Relaxed point defects in Co2Ge3S3 (R-3)

Each is one defect in a periodic cell, named by the atoms that it adds and removes. Nearby atoms may have rearranged, and its site needn't be the most stable one. Unless it was free, the lattice is the bulk crystal's, which may come from another functional.

One Ge vacancy (Co16Ge23S24, charge -3, atomic moments summing to 1 μB), loosely relaxed in r2SCAN:
63
Lattice="-5.6518 -9.7892 0 -11.3036 0 0 0 -6.5261 -9.2514" pbc="T T T"
S -6.781 -11.369 -9.241
S -6.431 -8.009 -9.211
S -14.179 -15.67 -8.343
S -7.617 -14.3 -8.261
S -12.124 -9.274 -8.331
Co -11.297 -13.052 -8.171
Co -5.688 -13.05 -8.192
Co -2.799 -8.218 -8.22
Co -8.464 -8.133 -8.191
Ge -3.773 -11.871 -7.779
Ge -8.398 -10.382 -7.779
Ge -4.729 -7.072 -7.721
Ge -10.476 -8.117 -7.07
Ge -10.408 -5.048 -7.097
Ge -9.357 -13.225 -6.877
Ge -12.148 -11.368 -6.849
Ge -6.695 -4.826 -6.833
Ge -6.507 -12.492 -6.116
Ge -2.874 -9.14 -6.102
Ge -7.564 -7.715 -6.088
Co -14.136 -11.418 -5.703
Co -8.481 -11.407 -5.715
Co -5.678 -6.521 -5.689
S -10.463 -10.32 -5.555
Co -11.179 -6.547 -5.615
S -14.066 -13.677 -5.535
S -3.864 -5.223 -5.463
S -4.841 -11.547 -4.666
S -7.582 -9.613 -4.655
S -12.424 -8.068 -4.674
S -12.132 -4.81 -4.681
S -4.533 -8.188 -4.648
S -9.328 -6.712 -4.57
S -13.252 -10.938 -3.718
S -6.508 -6.017 -3.675
S -2.846 -2.621 -3.703
Co -11.319 -9.774 -3.557
Co -5.65 -9.786 -3.536
Co -8.448 -4.909 -3.529
Co -2.81 -4.87 -3.534
Ge -9.395 -8.585 -3.15
Ge -14.031 -7.123 -3.196
Ge -10.482 -3.879 -3.197
Ge -10.263 -11.459 -2.402
Ge -4.792 -4.956 -2.401
Ge -7.548 -3.141 -2.405
Ge -15.054 -9.888 -2.242
Ge -6.523 -8.101 -2.213
Ge -1.037 -1.593 -2.238
Ge -12.129 -9.195 -1.465
Ge -13.191 -4.476 -1.472
Ge -8.547 -5.925 -1.441
Co -8.498 -8.168 -1.067
Co -14.131 -8.135 -1.097
Co -11.276 -3.272 -1.091
Co -5.656 -3.265 -1.101
S -8.423 -10.427 -0.923
S -4.819 -7.051 -0.928
S -9.35 -2.083 -0.929
S -10.482 -8.281 -0.021
S -13.225 -6.346 -0.027
S -10.176 -4.945 -0.012
S -3.715 -3.495 -0.008

One S vacancy (Co16Ge24S23, charge -2, atomic moments summing to 1.9 μB), relaxed in r2SCAN:
63
Lattice="-5.6518 -9.7892 0 -11.3036 0 0 0 -6.5261 -9.2514" pbc="T T T"
S -3.758 -9.982 -9.176
S -6.459 -8.003 -9.24
S -14.163 -15.623 -8.359
S -12.148 -9.257 -8.362
S -7.582 -14.226 -8.348
Co -11.245 -13.037 -8.186
Co -5.669 -13.025 -8.167
Co -2.818 -8.162 -8.174
Co -8.456 -8.124 -8.187
Ge -8.391 -10.381 -7.783
Ge -4.811 -7.09 -7.793
Ge -3.984 -11.662 -7.633
Ge -15.9 -14.714 -7.026
Ge -12.277 -11.396 -7
Ge -10.449 -8.235 -7.043
Ge -1.891 -6.409 -7.031
Ge -12.349 -14.59 -6.919
Ge -9.417 -13.163 -6.834
Ge -6.527 -12.484 -6.073
Ge -2.916 -9.142 -6.067
Ge -7.546 -7.695 -6.105
Co -14.177 -11.411 -5.696
Co -8.49 -11.393 -5.697
Co -11.292 -6.526 -5.729
Co -5.639 -6.501 -5.723
S -14.092 -13.672 -5.552
S -10.501 -10.335 -5.596
S -3.67 -5.369 -5.562
S -7.606 -9.586 -4.651
S -4.549 -8.208 -4.651
S -4.869 -11.563 -4.613
S -12.418 -8.103 -4.622
S -9.362 -6.703 -4.617
S -12.104 -4.772 -4.603
S -13.239 -10.967 -3.733
S -6.464 -5.975 -3.704
S -2.859 -2.64 -3.689
Co -11.311 -9.79 -3.575
Co -8.463 -4.907 -3.558
Co -5.676 -9.803 -3.541
Co -2.778 -4.874 -3.548
Ge -9.39 -8.6 -3.183
Ge -13.973 -7.094 -3.094
Ge -10.473 -3.883 -3.135
Ge -10.259 -11.462 -2.404
Ge -4.737 -4.933 -2.388
Ge -7.544 -3.137 -2.41
Ge -15.084 -9.904 -2.228
Ge -6.478 -8.078 -2.224
Ge -1.047 -1.644 -2.236
Ge -12.15 -9.142 -1.506
Ge -8.556 -5.917 -1.477
Ge -13.099 -4.851 -1.281
Co -14.172 -8.182 -1.108
Co -8.477 -8.168 -1.085
Co -11.283 -3.303 -1.07
Co -5.653 -3.252 -1.092
S -8.437 -10.427 -0.928
S -4.74 -6.998 -0.905
S -9.333 -2.115 -0.942
S -10.495 -8.27 -0.046
S -10.147 -4.947 -0.002
S -6.788 -4.837 -0.01

One S vacancy (Co16Ge24S23, charge -4), relaxed in r2SCAN:
63
Lattice="-5.6518 -9.7892 0 -11.3036 0 0 0 -6.5261 -9.2514" pbc="T T T"
S -10.372 -14.814 -9.189
S -6.779 -11.424 -9.209
S -6.428 -8.05 -9.192
S -12.136 -9.233 -8.345
S -8.526 -5.898 -8.343
Co -5.569 -12.988 -8.207
Co -8.457 -8.151 -8.184
Co -2.79 -8.187 -8.19
Co -11.302 -13.05 -8.132
Ge -3.754 -11.816 -7.754
Ge -8.379 -10.407 -7.787
Ge -4.75 -7.126 -7.732
Ge -1.87 -6.08 -7.335
Ge -16.053 -14.77 -7.139
Ge -10.455 -8.175 -7.064
Ge -12.183 -11.323 -6.855
Ge -6.73 -4.861 -6.845
Ge -9.632 -13.088 -6.634
Ge -6.569 -12.553 -6.216
Ge -2.886 -9.143 -6.107
Ge -7.555 -7.731 -6.088
Co -14.122 -11.409 -5.674
Co -8.495 -11.401 -5.694
Co -11.299 -6.532 -5.743
Co -5.658 -6.536 -5.682
S -14.056 -13.672 -5.522
S -10.47 -10.278 -5.548
S -3.799 -5.263 -5.487
S -4.865 -11.583 -4.664
S -7.559 -9.617 -4.667
S -9.352 -6.708 -4.656
S -4.524 -8.205 -4.621
S -12.426 -8.088 -4.645
S -12.11 -4.791 -4.642
S -13.255 -10.965 -3.674
S -6.499 -6.026 -3.664
S -2.852 -2.621 -3.688
Co -11.331 -9.778 -3.56
Co -5.643 -9.803 -3.525
Co -8.459 -4.935 -3.528
Co -2.805 -4.884 -3.543
Ge -9.433 -8.561 -3.184
Ge -14.017 -7.14 -3.165
Ge -10.463 -3.871 -3.18
Ge -10.275 -11.461 -2.384
Ge -4.785 -4.983 -2.373
Ge -7.546 -3.185 -2.385
Ge -15.026 -9.903 -2.237
Ge -1.032 -1.595 -2.224
Ge -6.532 -8.166 -2.116
Ge -13.186 -4.485 -1.466
Ge -12.078 -9.198 -1.425
Ge -8.543 -6.015 -1.429
Co -8.573 -8.253 -1.167
Co -14.099 -8.147 -1.082
Co -11.28 -3.28 -1.084
Co -5.652 -3.283 -1.089
S -8.446 -10.427 -0.938
S -4.795 -7.054 -0.916
S -9.348 -2.103 -0.923
S -13.195 -6.352 -0.031
S -10.167 -4.959 -0.003
S -3.665 -3.454 -0.035

One S vacancy (Co16Ge24S23, charge +1, atomic moments summing to 0.7 μB), loosely relaxed in r2SCAN:
63
Lattice="-5.6518 -9.7892 0 -11.3036 0 0 0 -6.5261 -9.2514" pbc="T T T"
S -3.711 -10.003 -9.229
S -6.455 -8.025 -9.239
S -14.167 -15.634 -8.357
S -7.594 -14.226 -8.342
S -12.141 -9.268 -8.318
Co -11.243 -13.06 -8.193
Co -5.68 -13.022 -8.155
Co -2.811 -8.187 -8.182
Co -8.464 -8.127 -8.191
Ge -8.379 -10.376 -7.783
Ge -4.812 -7.123 -7.789
Ge -3.981 -11.691 -7.612
Ge -15.904 -14.719 -7.018
Ge -10.442 -8.229 -7.024
Ge -1.882 -6.421 -7.038
Ge -12.345 -14.612 -6.895
Ge -9.392 -13.162 -6.857
Ge -12.22 -11.387 -6.935
Ge -6.519 -12.481 -6.055
Ge -2.899 -9.155 -6.07
Ge -7.548 -7.709 -6.103
Co -14.162 -11.421 -5.688
Co -8.499 -11.394 -5.697
Co -11.296 -6.53 -5.717
Co -5.635 -6.517 -5.714
S -14.085 -13.682 -5.552
S -10.496 -10.328 -5.568
S -3.698 -5.366 -5.563
S -4.853 -11.568 -4.609
S -7.587 -9.601 -4.643
S -4.538 -8.203 -4.642
S -12.422 -8.105 -4.62
S -9.364 -6.712 -4.618
S -12.11 -4.778 -4.606
S -13.242 -10.957 -3.713
S -6.484 -6.001 -3.711
S -2.871 -2.632 -3.7
Co -11.317 -9.788 -3.562
Co -8.46 -4.917 -3.562
Co -2.814 -4.894 -3.563
Co -5.653 -9.791 -3.531
Ge -9.393 -8.593 -3.174
Ge -14.036 -7.149 -3.154
Ge -10.454 -3.88 -3.149
Ge -10.269 -11.463 -2.399
Ge -4.796 -4.964 -2.409
Ge -7.535 -3.155 -2.413
Ge -15.053 -9.919 -2.235
Ge -6.481 -8.075 -2.218
Ge -1.042 -1.583 -2.208
Ge -12.145 -9.184 -1.477
Ge -8.554 -5.925 -1.478
Ge -13.186 -4.416 -1.527
Co -14.169 -8.188 -1.103
Co -8.471 -8.175 -1.077
Co -11.286 -3.3 -1.053
Co -5.64 -3.269 -1.091
S -8.433 -10.425 -0.92
S -4.743 -6.993 -0.893
S -9.36 -2.099 -0.928
S -10.471 -8.288 -0.038
S -10.144 -4.961 -0.006
S -6.788 -4.841 -0.001

One S vacancy (Co16Ge24S23, charge -1, atomic moments summing to 1 μB), loosely relaxed in r2SCAN:
63
Lattice="-5.6518 -9.7892 0 -11.3036 0 0 0 -6.5261 -9.2514" pbc="T T T"
S -3.735 -10.006 -9.202
S -6.463 -8.006 -9.24
S -14.175 -15.626 -8.367
S -12.15 -9.27 -8.354
S -7.582 -14.223 -8.345
Co -11.244 -13.033 -8.188
Co -5.668 -13.02 -8.167
Co -2.814 -8.174 -8.181
Co -8.471 -8.127 -8.188
Ge -8.384 -10.379 -7.773
Ge -4.808 -7.095 -7.796
Ge -3.981 -11.664 -7.626
Ge -15.904 -14.712 -7.027
Ge -12.262 -11.393 -6.977
Ge -10.457 -8.236 -7.035
Ge -1.89 -6.409 -7.036
Ge -12.343 -14.584 -6.916
Ge -9.41 -13.154 -6.836
Ge -6.521 -12.481 -6.07
Ge -2.911 -9.148 -6.074
Ge -7.546 -7.693 -6.107
Co -14.175 -11.411 -5.685
Co -8.479 -11.391 -5.684
Co -11.294 -6.523 -5.725
Co -5.639 -6.502 -5.728
S -10.491 -10.332 -5.586
S -3.675 -5.361 -5.569
S -14.087 -13.673 -5.547
S -4.547 -8.202 -4.659
S -4.865 -11.559 -4.607
S -7.591 -9.587 -4.634
S -12.42 -8.097 -4.621
S -9.364 -6.705 -4.618
S -12.11 -4.771 -4.603
S -13.249 -10.945 -3.718
S -6.467 -5.983 -3.707
S -2.849 -2.645 -3.688
Co -11.312 -9.785 -3.573
Co -8.459 -4.91 -3.557
Co -2.789 -4.879 -3.552
Co -5.661 -9.786 -3.525
Ge -9.389 -8.595 -3.177
Ge -14.025 -7.11 -3.146
Ge -10.469 -3.888 -3.143
Ge -10.256 -11.462 -2.405
Ge -4.754 -4.931 -2.398
Ge -7.544 -3.139 -2.41
Ge -15.068 -9.901 -2.221
Ge -6.481 -8.069 -2.214
Ge -1.052 -1.646 -2.233
Ge -12.136 -9.169 -1.492
Ge -8.553 -5.918 -1.472
Ge -13.111 -4.875 -1.342
Co -14.154 -8.156 -1.117
Co -8.476 -8.17 -1.08
Co -11.285 -3.326 -1.069
Co -5.652 -3.252 -1.094
S -8.435 -10.432 -0.927
S -4.747 -6.988 -0.905
S -9.37 -2.092 -0.935
S -10.492 -8.272 -0.041
S -10.144 -4.94 -0.002
S -6.789 -4.832 -0.007

One S vacancy (Co16Ge24S23, charge -3, atomic moments summing to 1 μB), relaxed in r2SCAN:
63
Lattice="-5.6518 -9.7892 0 -11.3036 0 0 0 -6.5261 -9.2514" pbc="T T T"
S -10.16 -11.486 -9.237
S -3.752 -9.984 -9.177
S -6.465 -7.998 -9.246
S -14.17 -15.625 -8.369
S -12.15 -9.263 -8.364
S -7.567 -14.224 -8.348
Co -5.653 -13.027 -8.172
Co -2.819 -8.163 -8.176
Co -8.459 -8.124 -8.186
Co -11.196 -13.043 -8.133
Ge -8.394 -10.38 -7.784
Ge -4.813 -7.084 -7.799
Ge -3.926 -11.684 -7.646
Ge -15.896 -14.714 -7.032
Ge -12.322 -11.442 -7.027
Ge -10.453 -8.238 -7.04
Ge -1.892 -6.41 -7.034
Ge -12.338 -14.567 -6.906
Ge -9.409 -13.163 -6.819
Ge -6.512 -12.463 -6.085
Ge -2.93 -9.154 -6.073
Ge -7.548 -7.691 -6.11
Co -14.183 -11.409 -5.665
Co -8.486 -11.386 -5.694
Co -11.293 -6.52 -5.73
Co -5.646 -6.503 -5.728
S -10.502 -10.323 -5.604
S -3.671 -5.376 -5.57
S -14.09 -13.673 -5.539
S -7.608 -9.582 -4.651
S -4.555 -8.211 -4.661
S -4.869 -11.568 -4.595
S -12.423 -8.097 -4.623
S -9.366 -6.704 -4.616
S -12.109 -4.764 -4.607
S -13.235 -10.967 -3.719
S -6.466 -5.977 -3.705
S -2.858 -2.637 -3.693
Co -11.311 -9.783 -3.574
Co -8.466 -4.913 -3.55
Co -2.788 -4.861 -3.567
Co -5.681 -9.803 -3.54
Ge -9.391 -8.599 -3.179
Ge -13.97 -7.078 -3.085
Ge -10.478 -3.89 -3.133
Ge -10.262 -11.458 -2.409
Ge -4.735 -4.928 -2.398
Ge -7.544 -3.142 -2.406
Ge -15.086 -9.912 -2.226
Ge -6.476 -8.077 -2.22
Ge -1.045 -1.647 -2.236
Ge -12.152 -9.129 -1.507
Ge -8.559 -5.916 -1.465
Ge -13.111 -4.862 -1.325
Co -14.183 -8.192 -1.12
Co -8.477 -8.167 -1.08
Co -11.29 -3.31 -1.073
Co -5.65 -3.249 -1.095
S -8.44 -10.427 -0.927
S -4.732 -6.992 -0.911
S -9.34 -2.128 -0.94
S -10.501 -8.251 -0.031
S -6.779 -4.834 -0.009

One interstitial Co atom (Co17Ge24S24, charge +1, atomic moments summing to 2 μB), loosely relaxed in r2SCAN:
65
Lattice="-5.6518 -9.7892 0 -11.3036 0 0 0 -6.5261 -9.2514" pbc="T T T"
S -6.417 -11.053 -8.713
S -14.163 -15.677 -8.35
S -7.622 -14.189 -8.38
S -12.129 -9.263 -8.355
Co -11.308 -13.053 -8.196
Co -5.647 -13.089 -8.168
Co -2.803 -8.178 -8.209
Co -8.473 -8.13 -8.2
Ge -14.939 -11.908 -7.9
Ge -4.81 -7.126 -7.801
Ge -8.369 -10.362 -7.735
Ge -10.454 -8.214 -7.055
Ge -1.895 -6.409 -7.068
Ge -10.251 -4.97 -7.044
Ge -9.452 -13.172 -6.867
Ge -12.169 -11.354 -6.883
Ge -6.706 -4.849 -6.872
Co -5.383 -10.945 -6.624
Ge -6.683 -12.743 -6.078
Ge -2.936 -9.171 -6.125
Ge -7.54 -7.735 -6.123
Co -14.169 -11.424 -5.717
Co -8.538 -11.434 -5.692
Co -11.309 -6.54 -5.731
Co -5.641 -6.531 -5.721
S -14.104 -13.681 -5.562
S -10.491 -10.32 -5.559
S -3.717 -5.358 -5.563
S -7.592 -9.617 -4.66
S -4.534 -8.196 -4.651
S -9.375 -6.73 -4.661
S -4.819 -11.515 -4.599
S -12.441 -8.111 -4.627
S -12.129 -4.824 -4.584
S -13.25 -10.989 -3.713
S -6.5 -6.001 -3.723
S -2.878 -2.637 -3.698
Co -11.34 -9.795 -3.575
Co -8.493 -4.934 -3.573
Co -2.831 -4.887 -3.571
Co -5.651 -9.774 -3.541
Ge -9.42 -8.617 -3.211
Ge -14.061 -7.138 -3.185
Ge -10.466 -3.862 -3.164
Ge -10.268 -11.459 -2.419
Ge -4.817 -4.953 -2.394
Ge -7.539 -3.206 -2.355
Ge -6.689 -11.358 -2.228
Ge -15.055 -9.897 -2.231
Ge -6.523 -8.073 -2.242
Ge -8.833 -6.043 -1.653
Ge -12.157 -9.197 -1.491
Ge -13.182 -4.451 -1.513
Co -8.527 -8.174 -1.108
Co -14.148 -8.127 -1.093
Co -11.269 -3.259 -1.1
Co -5.608 -3.233 -1.074
S -8.446 -10.416 -0.946
S -4.84 -7.025 -0.924
S -9.348 -2.091 -0.932
S -13.188 -6.359 -0.095
S -10.159 -4.963 -0.065
S -3.623 -3.443 -0.062
S -10.507 -8.305 -0.028
S -6.459 -1.458 -0.023

One interstitial Co atom (Co17Ge24S24, charge +3, atomic moments summing to 3.8 μB), loosely relaxed in r2SCAN:
65
Lattice="-5.6518 -9.7892 0 -11.3036 0 0 0 -6.5261 -9.2514" pbc="T T T"
S -10.452 -14.807 -9.222
S -10.192 -11.468 -9.249
S -6.788 -11.395 -9.217
S -6.472 -8.026 -9.237
Co -16.253 -15.351 -8.99
S -7.141 -14.647 -8.608
S -12.161 -9.276 -8.321
S -8.499 -5.92 -8.347
Co -5.633 -13.044 -8.183
Co -2.832 -8.209 -8.181
Co -8.493 -8.125 -8.193
Co -11.329 -13.038 -8.136
Ge -3.739 -11.817 -7.794
Ge -8.423 -10.407 -7.804
Ge -4.813 -7.114 -7.789
Ge -10.464 -8.233 -7.003
Ge -1.864 -6.489 -7.024
Ge -12.209 -11.302 -6.859
Ge -10.257 -4.793 -6.751
Ge -6.68 -4.836 -6.822
Ge -9.663 -13.048 -6.641
Ge -6.546 -12.481 -6.106
Ge -2.95 -9.18 -6.081
Ge -7.559 -7.728 -6.09
Co -14.172 -11.431 -5.681
Co -8.526 -11.385 -5.689
Co -5.642 -6.52 -5.709
Co -11.315 -6.526 -5.637
S -3.722 -5.309 -5.569
S -14.063 -13.651 -5.495
S -10.487 -10.282 -5.536
S -4.879 -11.549 -4.66
S -7.595 -9.604 -4.647
S -4.545 -8.196 -4.645
S -12.447 -8.125 -4.597
S -9.367 -6.717 -4.594
S -12.148 -4.753 -4.592
S -13.264 -10.962 -3.701
S -6.505 -5.969 -3.73
S -2.866 -2.611 -3.699
Co -11.345 -9.792 -3.551
Co -8.476 -4.909 -3.553
Co -2.831 -4.858 -3.575
Co -5.667 -9.785 -3.549
Ge -9.428 -8.593 -3.166
Ge -14.071 -7.125 -3.187
Ge -10.486 -3.844 -3.155
Ge -4.829 -4.816 -2.51
Ge -10.266 -11.456 -2.383
Ge -7.586 -3.145 -2.372
Ge -15.049 -9.926 -2.277
Ge -6.546 -8.049 -2.331
Ge -1.052 -1.588 -2.226
Ge -13.219 -4.463 -1.463
Ge -12.124 -9.204 -1.439
Ge -8.576 -5.933 -1.443
Co -8.48 -8.202 -1.103
Co -14.167 -8.144 -1.064
Co -11.293 -3.268 -1.059
Co -5.679 -3.266 -1.082
S -4.79 -6.975 -1.006
S -9.366 -2.098 -0.933
S -2.833 -0.671 -0.947
S -13.246 -6.342 -0.01
S -3.734 -3.453 -0.002

One interstitial Co atom (Co17Ge24S24, charge -1), relaxed in r2SCAN:
65
Lattice="-5.6518 -9.7892 0 -11.3036 0 0 0 -6.5261 -9.2514" pbc="T T T"
S -6.329 -11 -8.619
S -14.157 -15.656 -8.343
S -7.627 -14.177 -8.346
S -12.146 -9.235 -8.339
Co -5.651 -13.096 -8.175
Co -11.305 -13.03 -8.193
Co -2.824 -8.159 -8.239
Co -8.473 -8.114 -8.178
Ge -14.907 -11.94 -7.921
Ge -4.818 -7.114 -7.792
Ge -8.313 -10.335 -7.691
Ge -15.91 -14.743 -7.043
Ge -10.464 -8.199 -7.028
Ge -1.91 -6.449 -7.021
Ge -12.356 -14.615 -6.861
Ge -9.438 -13.146 -6.869
Ge -12.192 -11.321 -6.872
Co -5.198 -10.966 -6.738
Ge -3.496 -9.349 -6.368
Ge -6.642 -12.599 -6.051
Ge -7.517 -7.732 -6.11
Co -14.143 -11.462 -5.711
Co -8.567 -11.416 -5.672
Co -11.295 -6.502 -5.715
Co -5.639 -6.502 -5.704
S -3.714 -5.336 -5.555
S -14.103 -13.685 -5.55
S -10.509 -10.287 -5.549
S -4.885 -11.493 -4.632
S -7.603 -9.594 -4.632
S -4.528 -8.166 -4.617
S -9.363 -6.704 -4.649
S -12.116 -4.769 -4.598
S -12.396 -8.042 -4.541
S -13.268 -10.951 -3.736
S -6.498 -5.976 -3.709
S -2.887 -2.617 -3.694
Co -11.328 -9.778 -3.551
Co -8.483 -4.917 -3.558
Co -2.827 -4.862 -3.575
Co -5.658 -9.745 -3.51
Ge -9.416 -8.593 -3.198
Ge -14.01 -7.126 -3.196
Ge -10.454 -3.81 -3.174
Ge -10.269 -11.446 -2.413
Ge -4.808 -4.941 -2.387
Ge -7.539 -3.176 -2.349
Ge -6.678 -11.328 -2.21
Ge -15.045 -9.877 -2.24
Ge -6.524 -8.053 -2.223
Ge -8.84 -6.018 -1.644
Ge -12.156 -9.186 -1.488
Ge -13.16 -4.427 -1.54
Co -14.138 -8.113 -1.094
Co -8.526 -8.143 -1.09
Co -11.264 -3.232 -1.089
Co -5.604 -3.223 -1.066
S -8.44 -10.383 -0.949
S -4.837 -7.005 -0.918
S -9.345 -2.063 -0.913
S -13.161 -6.348 -0.127
S -10.154 -4.943 -0.064
S -3.583 -3.432 -0.141
S -10.509 -8.284 -0.023
S -6.459 -1.449 -0.011

One interstitial Co atom (Co17Ge24S24, charge -3), relaxed in r2SCAN:
65
Lattice="-5.6518 -9.7892 0 -11.3036 0 0 0 -6.5261 -9.2514" pbc="T T T"
S -13.19 -12.847 -9.222
S -10.167 -11.48 -9.243
S -3.711 -9.999 -9.228
S -6.427 -8.023 -9.22
S -7.679 -14.151 -8.326
S -12.111 -9.308 -8.335
S -8.415 -5.876 -8.296
Co -8.423 -8.16 -8.172
Co -2.792 -8.217 -8.209
Co -11.284 -13.05 -8.133
Co -5.656 -12.958 -8.14
Ge -8.368 -10.411 -7.778
Ge -3.745 -11.842 -7.729
Ge -4.731 -7.091 -7.736
Ge -1.401 -6.517 -7.565
Ge -16.046 -14.91 -7.312
Ge -10.383 -8.263 -7.01
Ge -12.145 -11.361 -6.836
Ge -6.677 -4.837 -6.792
Ge -9.483 -13.168 -6.734
Ge -6.46 -12.478 -6.057
Ge -2.881 -9.161 -6.083
Ge -7.514 -7.743 -6.099
Co -14.1 -11.421 -5.692
Co -8.477 -11.416 -5.69
Co -11.264 -6.562 -5.729
Co -5.636 -6.541 -5.665
S -13.999 -13.666 -5.509
S -10.437 -10.317 -5.548
S -3.798 -5.28 -5.465
S -7.582 -9.625 -4.693
S -16.096 -11.549 -4.599
S -4.511 -8.229 -4.601
S -12.421 -8.105 -4.623
S -9.343 -6.692 -4.614
S -12.106 -4.801 -4.642
S -13.127 -11.025 -3.744
S -6.49 -6.004 -3.672
S -2.857 -2.641 -3.693
Co -11.282 -9.784 -3.56
Co -5.694 -9.787 -3.57
Co -8.444 -4.906 -3.522
Co -2.802 -4.897 -3.52
Ge -9.417 -8.561 -3.177
Ge -10.451 -3.859 -3.173
Ge -14.053 -7.17 -3.136
Ge -10.25 -11.466 -2.397
Ge -4.788 -4.941 -2.397
Ge -7.51 -3.101 -2.442
Ge -6.64 -8.134 -2.338
Ge -1.035 -1.59 -2.223
Ge -15.718 -9.709 -1.564
Ge -12.209 -9.231 -1.51
Ge -13.176 -4.489 -1.459
Ge -8.574 -5.912 -1.449
Co -8.545 -8.181 -1.07
Co -11.274 -3.288 -1.074
Co -5.647 -3.259 -1.087
Co -14.108 -8.084 -1.019
S -9.365 -2.066 -0.902
S -2.819 -0.67 -0.948
S -4.732 -6.948 -0.833
Co -5.99 -8.598 -0.147
S -10.517 -8.305 -0.01
S -6.775 -4.826 0

One interstitial Co atom (Co17Ge24S24, charge +2, atomic moments summing to 2.9 μB), loosely relaxed in r2SCAN:
65
Lattice="-5.6518 -9.7892 0 -11.3036 0 0 0 -6.5261 -9.2514" pbc="T T T"
S -10.452 -14.805 -9.226
S -6.785 -11.398 -9.218
S -3.733 -9.972 -9.249
S -6.468 -8.031 -9.235
Co -16.246 -15.33 -8.982
S -7.138 -14.649 -8.623
S -12.157 -9.265 -8.325
S -8.501 -5.937 -8.348
Co -5.634 -13.039 -8.179
Co -2.833 -8.2 -8.178
Co -8.48 -8.141 -8.189
Co -11.332 -13.038 -8.134
Ge -3.745 -11.81 -7.791
Ge -8.416 -10.409 -7.797
Ge -4.813 -7.114 -7.786
Ge -10.458 -8.21 -7.013
Ge -1.851 -6.489 -7.037
Ge -12.203 -11.3 -6.861
Ge -10.267 -4.793 -6.751
Ge -6.694 -4.836 -6.828
Ge -9.67 -13.049 -6.637
Ge -6.546 -12.486 -6.103
Ge -2.946 -9.178 -6.083
Ge -7.556 -7.737 -6.092
Co -14.165 -11.428 -5.686
Co -8.528 -11.393 -5.688
Co -11.315 -6.53 -5.661
Co -5.65 -6.515 -5.709
S -3.729 -5.306 -5.57
S -14.073 -13.654 -5.499
S -10.488 -10.287 -5.532
S -4.876 -11.553 -4.66
S -7.593 -9.608 -4.647
S -4.543 -8.192 -4.644
S -12.444 -8.116 -4.593
S -9.373 -6.715 -4.593
S -12.141 -4.767 -4.578
S -13.26 -10.967 -3.705
S -6.505 -5.96 -3.73
S -2.87 -2.613 -3.697
Co -5.662 -9.786 -3.55
Co -2.83 -4.858 -3.57
Co -11.344 -9.782 -3.546
Co -8.484 -4.914 -3.54
Ge -9.435 -8.584 -3.166
Ge -14.062 -7.119 -3.176
Ge -10.485 -3.86 -3.139
Ge -4.827 -4.809 -2.517
Ge -10.276 -11.454 -2.388
Ge -7.583 -3.152 -2.378
Ge -15.049 -9.923 -2.27
Ge -6.546 -8.059 -2.324
Ge -1.046 -1.587 -2.226
Ge -13.215 -4.464 -1.466
Ge -12.127 -9.2 -1.441
Ge -8.583 -5.939 -1.444
Co -8.485 -8.2 -1.11
Co -14.168 -8.148 -1.065
Co -11.299 -3.267 -1.062
Co -5.676 -3.265 -1.086
S -8.483 -10.459 -0.952
S -4.792 -6.977 -1.007
S -9.37 -2.099 -0.924
S -13.249 -6.343 -0.008
S -10.196 -4.945 0.001

One interstitial Co atom (Co17Ge24S24, charge -2, atomic moments summing to 1.1 μB), loosely relaxed in r2SCAN:
65
Lattice="-5.6518 -9.7892 0 -11.3036 0 0 0 -6.5261 -9.2514" pbc="T T T"
S -13.202 -12.852 -9.231
S -10.172 -11.484 -9.246
S -6.773 -11.358 -9.231
S -3.716 -9.986 -9.234
S -6.435 -8.016 -9.206
S -7.641 -14.183 -8.296
S -12.111 -9.317 -8.332
S -8.472 -5.879 -8.286
Co -8.437 -8.156 -8.167
Co -2.776 -8.214 -8.214
Co -11.294 -13.057 -8.142
Co -5.653 -12.994 -8.127
Ge -3.747 -11.816 -7.754
Ge -8.379 -10.41 -7.772
Ge -4.714 -7.09 -7.728
Ge -1.286 -6.536 -7.63
Ge -15.904 -14.735 -7.016
Ge -10.385 -8.262 -6.997
Ge -12.152 -11.369 -6.839
Ge -6.682 -4.859 -6.828
Ge -9.487 -13.179 -6.741
Ge -2.875 -9.154 -6.089
Ge -7.524 -7.748 -6.093
Ge -6.488 -12.475 -6.049
Co -14.121 -11.43 -5.703
Co -8.493 -11.416 -5.689
Co -11.247 -6.553 -5.708
Co -5.65 -6.538 -5.671
S -14.053 -13.678 -5.523
S -10.45 -10.324 -5.545
S -3.819 -5.271 -5.465
S -7.598 -9.631 -4.688
S -4.811 -11.554 -4.614
S -4.52 -8.226 -4.62
S -12.427 -8.101 -4.627
S -9.345 -6.709 -4.582
S -12.129 -4.8 -4.629
S -13.148 -11.027 -3.75
S -6.494 -5.994 -3.683
S -2.872 -2.641 -3.689
Co -11.297 -9.786 -3.557
Co -5.699 -9.795 -3.59
Co -8.452 -4.908 -3.527
Co -2.818 -4.893 -3.52
Ge -9.419 -8.578 -3.159
Ge -10.464 -3.864 -3.167
Ge -14.062 -7.165 -3.145
Ge -10.266 -11.468 -2.397
Ge -6.649 -8.115 -2.381
Ge -4.799 -4.912 -2.409
Ge -7.528 -3.098 -2.43
Ge -1.037 -1.585 -2.214
Ge -15.618 -9.759 -1.708
Ge -12.211 -9.237 -1.496
Ge -13.182 -4.488 -1.465
Ge -8.563 -5.91 -1.442
Co -8.516 -8.177 -1.055
Co -11.278 -3.293 -1.07
Co -5.656 -3.255 -1.074
Co -14.135 -8.096 -1.015
S -9.365 -2.082 -0.902
S -2.824 -0.67 -0.944
S -4.731 -6.908 -0.848
Co -5.885 -8.645 -0.253
S -10.512 -8.304 -0.012
